Relaxed structures: P63/mmc Zr(10-11) on R3m GeTe(11-20)

4 cells of Zr(10-11) on 3 of GeTe(11-20), with [01-1-1] along [1-102]; the film is strained by +3.9% and −1.2% in the plane and −1.3% along its normal. The learned potential PET-MAD placed the film on the substrate, for up to three pairs of terminations. DFT then relaxed up to 6 Å on each side of the interface, with the rest of the substrate held and the rest of the film rigid, and the same atoms of each slab alone.

The strained slab of P63/mmc Zr(10-11) alone (Zr40), relaxed in r2SCAN+rVV10:
40
Lattice="4.6005 6.0019 0 -8.358 6.0019 0 0 0 23.04" pbc="T T F"
Zr -4.052 4.39 6.577
Zr -0.81 4.39 6.58
Zr 2.427 4.39 6.578
Zr -2.689 10.392 6.58
Zr -2.289 1.673 6.979
Zr 0.954 1.671 6.978
Zr -4.168 7.675 6.979
Zr -0.924 7.673 6.978
Zr -5.662 5.711 8.853
Zr -2.422 5.708 8.851
Zr 0.817 5.711 8.853
Zr 4.057 5.708 8.851
Zr -3.914 2.955 9.291
Zr -0.674 2.953 9.291
Zr -5.793 8.957 9.291
Zr -2.552 8.955 9.291
Zr -7.325 7.167 11.314
Zr -4.085 7.167 11.314
Zr -0.846 7.167 11.314
Zr 2.394 7.167 11.314
Zr -5.608 4.394 11.723
Zr -2.369 4.394 11.723
Zr 0.871 4.394 11.723
Zr -4.247 10.396 11.723
Zr -0.615 2.539 13.72
Zr -5.734 8.541 13.72
Zr -2.494 8.541 13.72
Zr 0.746 8.541 13.72
Zr -7.429 5.806 14.215
Zr -4.189 5.806 14.215
Zr -0.949 5.806 14.215
Zr 2.29 5.806 14.215
Zr -2.329 3.766 16.05
Zr 0.911 3.766 16.05
Zr -4.207 9.768 16.05
Zr -0.968 9.768 16.05
Zr -0.764 1.099 16.445
Zr -5.882 7.101 16.445
Zr -2.643 7.101 16.445
Zr 0.597 7.101 16.445
